Relaxed crystal structures

Li2Rh (P-3m1), relaxed in PBE:
{"group": "P-3m1", "cell": {"a": 4.4, "c": 4.953}, "sites": [["Li", "1a", 0, 0, 0], ["Li", "1b", 0, 0, 0.5], ["Rh", "2d", "1/3", "2/3", 0.0807], ["Li", "2d", "1/3", "2/3", 0.6035]]}

Li2Ni3Si (P-3m1), relaxed in PBE:
{"group": "P-3m1", "cell": {"a": 3.937, "c": 4.794}, "sites": [["Si", "1a", 0, 0, 0], ["Ni", "1b", 0, 0, 0.5], ["Ni", "2d", "1/3", "2/3", 0.1528], ["Li", "2d", "1/3", "2/3", 0.6599]]}

Li2Ni3P (P-3m1), relaxed in PBE:
{"group": "P-3m1", "cell": {"a": 3.901, "c": 4.751}, "sites": [["P", "1a", 0, 0, 0], ["Ni", "1b", 0, 0, 0.5], ["Ni", "2d", "1/3", "2/3", 0.1497], ["Li", "2d", "1/3", "2/3", 0.6602]]}
